Relaxed crystal structures

CaRuO5 (P63/mmc), relaxed in r2SCAN:
{"group": "P6_3/mmc", "cell": {"a": 5.802, "c": 7.096}, "sites": [["Ca", "2a", 0, 0, 0], ["Ru", "2c", "1/3", "2/3", 0.25], ["O", "4f", "1/3", "2/3", 0.0031], ["O", "6h", 0.1558, 0.3116, 0.25]]}

CaRuO5 (Cc), relaxed in r2SCAN:
{"group": "Cc", "cell": {"a": 9.039, "b": 6.168, "c": 8.139, "beta": 116.87}, "sites": [["Ca", "4a", 0, 0.5328, 0.25], ["Ru", "4a", 0, -0.0096, 0.0429], ["O", "4a", -0.0003, 0.9329, 0.2499], ["O", "4a", 1.0112, 0.7178, 0.9692], ["O", "4a", -0.0112, 0.2818, 0.0182], ["O", "4a", 0.7843, -0.0155, 0.8934], ["O", "4a", 0.2158, 1.0147, 0.1145]]}

CaRuO5 (P21/c), relaxed in r2SCAN:
{"group": "P2_1/c", "cell": {"a": 14.071, "b": 5.292, "c": 5.431, "beta": 106.3}, "sites": [["Ca", "4e", 0.0889, 0.9911, 0.3418], ["Ru", "4e", 0.2287, 0.002, 0.9222], ["O", "4e", 0.0786, 0.9425, 0.7733], ["O", "4e", 0.1839, 0.2223, 0.1467], ["O", "4e", 0.2385, 0.7818, 0.6149], ["O", "4e", 0.3443, 0.1246, 0.9821], ["O", "4e", 0.5319, 0.0788, 0.5294]]}

CaRuO5 (P1), relaxed in r2SCAN:
{"group": "P1", "cell": {"a": 7.165, "b": 7.255, "c": 13.623, "alpha": 89.23, "beta": 88.19, "gamma": 61.89}, "sites": [["Ca", "1a", 0, 0, 0], ["Ca", "1a", 0.0253, 0.4425, 0.8433], ["Ca", "1a", 0.1112, 0.3851, 0.3456], ["Ca", "1a", 0.1531, 0.8275, 0.5011], ["Ca", "1a", 0.5107, 0.485, 0.7184], ["Ca", "1a", 0.6397, 0.3499, 0.2134], ["Ru", "1a", 0.0768, 0.3819, 0.6054], ["Ru", "1a", 0.1172, 0.4172, 0.1062], ["Ru", "1a", 0.1709, 0.8718, 0.2584], ["Ru", "1a", 0.4769, 0.5333, 0.9574], ["Ru", "1a", 0.6392, 0.3087, 0.4537], ["Ru", "1a", 0.9695, 0.9577, 0.7648], ["O", "1a", 0.0595, 0.5521, 0.5073], ["O", "1a", 0.0621, 0.0987, 0.8376], ["O", "1a", 0.0899, 0.7224, 0.3362], ["O", "1a", 0.1004, 0.2729, 0.0069], ["O", "1a", 0.136, 0.1427, 0.5523], ["O", "1a", 0.1546, 0.6261, 0.0579], ["O", "1a", 0.1659, 0.7864, 0.6792], ["O", "1a", 0.1975, 0.0208, 0.3543], ["O", "1a", 0.2621, 0.3531, 0.6952], ["O", "1a", 0.3254, 0.2897, 0.1897], ["O", "1a", 0.3402, 0.464, 0.8708], ["O", "1a", 0.3714, 0.7974, 0.9854], ["O", "1a", 0.4152, 0.7058, 0.2051], ["O", "1a", 0.4693, 0.2977, 0.3636], ["O", "1a", 0.4895, 0.5122, 0.5393], ["O", "1a", 0.4982, 0.894, 0.7445], ["O", "1a", 0.5253, 0.8955, 0.6565], ["O", "1a", 0.5896, 0.8267, 0.4452], ["O", "1a", 0.6418, 0.3357, 0.042], ["O", "1a", 0.6434, 0.9114, 0.1356], ["O", "1a", 0.6569, 0.8234, 0.3626], ["O", "1a", 0.6783, 0.5065, 0.8669], ["O", "1a", 0.6901, 0.8985, 0.049], ["O", "1a", 0.7351, 0.1296, 0.7112], ["O", "1a", 0.7859, 0.3816, 0.3678], ["O", "1a", 0.7898, 0.0637, 0.5031], ["O", "1a", 0.8478, 0.4808, 0.6839], ["O", "1a", 0.9021, 0.4937, 0.1912], ["O", "1a", 0.9255, 0.8166, 0.8633], ["O", "1a", 0.9723, 0.0418, 0.1762]]}

CaRuO5 (P-1), relaxed in r2SCAN:
{"group": "P-1", "cell": {"a": 5.18, "b": 37.194, "c": 5.129, "alpha": 88.15, "beta": 91.12, "gamma": 93.83}, "sites": [["Ca", "2i", 0.5193, 0.0428, 0.7395], ["Ca", "2i", 0.0545, 0.1158, 0.2242], ["Ca", "2i", 0.0893, 0.2028, 0.7112], ["Ca", "2i", 0.6407, 0.275, 0.1792], ["Ca", "2i", 0.6506, 0.3562, 0.6293], ["Ru", "2i", 0.0124, 0.028, 0.2428], ["Ru", "2i", 0.5612, 0.1305, 0.7207], ["Ru", "2i", 0.5818, 0.1874, 0.2144], ["Ru", "2i", 0.1434, 0.2904, 0.6795], ["Ru", "2i", 0.1279, 0.3511, 0.1206], ["O", "2i", 0.2353, 0.0093, 1.0184], ["O", "2i", 0.7736, 0.0093, 0.4775], ["O", "2i", 0.21, 0.0611, 0.4112], ["O", "2i", 0.847, 0.0611, 0.0596], ["O", "2i", 0.3642, 0.0977, 0.9003], ["O", "2i", 0.7234, 0.0978, 0.5525], ["O", "2i", 0.3378, 0.1504, 0.4861], ["O", "2i", 0.8001, 0.1498, 0.9491], ["O", "2i", 0.8108, 0.1681, 0.4447], ["O", "2i", 0.3434, 0.168, 0.9841], ["O", "2i", 0.7749, 0.2199, 1.025], ["O", "2i", 0.4255, 0.2206, 0.3818], ["O", "2i", 0.9433, 0.2572, 0.5125], ["O", "2i", 0.2804, 0.2579, 0.8925], ["O", "2i", 0.8997, 0.3115, 0.8776], ["O", "2i", 0.4019, 0.3051, 0.4668], ["O", "2i", 0.3685, 0.3303, 0.9294], ["O", "2i", 0.9343, 0.3285, 0.3774], ["O", "2i", 0.3481, 0.3781, 0.3159], ["O", "2i", 0.9555, 0.3827, 0.9456], ["O", "2i", 0.4881, 0.4221, 0.8027], ["O", "2i", 0.8704, 0.4245, 0.4382], ["O", "2i", -0.0134, 0.4497, 0.5387], ["O", "2i", 0.5957, 0.4447, -0.0629], ["O", "2i", 0.5155, 0.5087, 0.597]]}

CaRuO5 (C2/m), relaxed in r2SCAN:
{"group": "C2/m", "cell": {"a": 5.212, "b": 8.567, "c": 8.477, "beta": 107.63}, "sites": [["Ca", "4i", 0.1517, 0, 0.3115], ["Ru", "4g", 0, 0.332, 0], ["O", "4h", 0, 0.176, 0.5], ["O", "4h", 0, 0.3293, 0.5], ["O", "4i", 0.3022, 0, 0.8631], ["O", "8j", 0.2484, 0.3186, 0.8701]]}

CaRuO5 (P21/c), relaxed in r2SCAN:
{"group": "P2_1/c", "cell": {"a": 7.09, "b": 8.448, "c": 7.348, "beta": 113.18}, "sites": [["Ca", "4e", 0.138, 0.1789, 0.2664], ["Ru", "4e", 0.3684, 0.523, 0.2713], ["O", "4e", 0.5528, 0.5494, 0.177], ["O", "4e", 0.4046, 0.3754, 0.4597], ["O", "4e", 0.1894, 0.3941, 0.0861], ["O", "4e", 0.2094, 0.6789, 0.2684], ["O", "4e", -0.0098, 0.0579, 0.9354]]}

CaRuO5 (P21/c), relaxed in r2SCAN:
{"group": "P2_1/c", "cell": {"a": 8.584, "b": 9.318, "c": 12.472, "beta": 129.9}, "sites": [["Ca", "4e", 0.1367, 0.1553, 0.1158], ["Ca", "4e", 0.2787, 0.7124, 0.8007], ["Ru", "4e", 0.1994, 0.1235, 0.8795], ["Ru", "4e", 0.3062, 0.538, 0.0787], ["O", "4e", 0.0005, 0.0685, 0.8928], ["O", "4e", 0.0195, 0.2312, 0.7285], ["O", "4e", 0.1812, 0.0951, 0.5948], ["O", "4e", 0.2517, 0.0044, 0.4239], ["O", "4e", 0.2131, 0.6903, 0.1018], ["O", "4e", 0.2585, 0.5423, 0.3525], ["O", "4e", 0.3623, 0.1915, 0.0527], ["O", "4e", 0.385, 0.2308, 0.8505], ["O", "4e", 0.4368, 0.5047, 0.7816], ["O", "4e", 0.442, 0.7163, 0.0412]]}
